Computed properties of Ba2Sc2Cu2Te3Se3 (Cm)

Ba2Sc2Cu2Te3Se3 was derived from BaScCuTe3 (Cmcm; itself a constructed crystal) by replacing 50% of the Te by Se in an ordered pattern.

The geometry is from r2SCAN (VASP, 520 eV cutoff) under symmetry constraints. Single-point runs followed with the hybrid HSE06 (VASP). Values from PBEsol (VASP) follow a separate relaxation.

Computing times, on virtual CPUs of a shared Intel Xeon server
Method | k-points | One run
r2SCAN (VASP) | 6×6×2 | not given
r2SCAN (GPAW) | 6×6×2 | 24 min on 8 CPUs
PBEsol (VASP) | 6×6×2 | not given
B3PW91 (VASP) | 4×4×1 | not given
HSE06 (VASP) | 4×4×1 | not given
One run is the wall time to compute the 12-atom cell from scratch, at fixed geometry with those k-points, plus any analysis of its bands, orbitals and charges, which differs between methods.

Spin-orbit coupling is left out of the properties listed below, though the crystal holds Te.

data_Ba2Sc2Cu2Te3Se3
_symmetry_space_group_name_H-M 'Cm'
_symmetry_Int_Tables_number 8
_cell_length_a 14.46
_cell_length_b 4.179
_cell_length_c 10.898
_cell_angle_alpha 90
_cell_angle_beta 93.96
_cell_angle_gamma 90
loop_
_atom_site_label
_atom_site_fract_x
_atom_site_fract_y
_atom_site_fract_z
Sc1 0.005 0 0.0064
Sc2 0.0027 0 0.502
Cu1 0.5307 0 0.2534
Cu2 0.4688 0 0.7459
Te1 0.9238 0 0.2475
Te2 0.0774 0 0.7595
Se1 0.3814 0 0.5452
Se2 0.6238 0 0.4503
Se3 0.622 0 0.0757
Te3 0.3669 0 0.9341
Ba1 0.2343 0 0.2691
Ba2 0.7634 0 0.7109

At 0 K, the machine-learned potential MACE-MPA-0 finds no imaginary vibration in a supercell of 48 atoms. Its r2SCAN energy of mixing from BaScCuTe3 and BaScCuSe3 in the Cmcm structure is +25 meV/atom.

Band gap (eV): r2SCAN gives 0.50, HSE06 gives 0.98, PBEsol gives 0.12
Formation energy (eV/atom): r2SCAN gives −1.531, PBEsol gives −1.324
Volume per atom (Å³): r2SCAN gives 27.37, PBEsol gives 26.13
Harmonic-mean electron mass (m_e): r2SCAN gives 0.702

In r2SCAN the gap is indirect; the valence edge is mainly Te p and Cu d; the conduction edge is mainly Sc d. The hybrid B3PW91 in the program VASP disagrees on the band gap, giving 1.35 eV.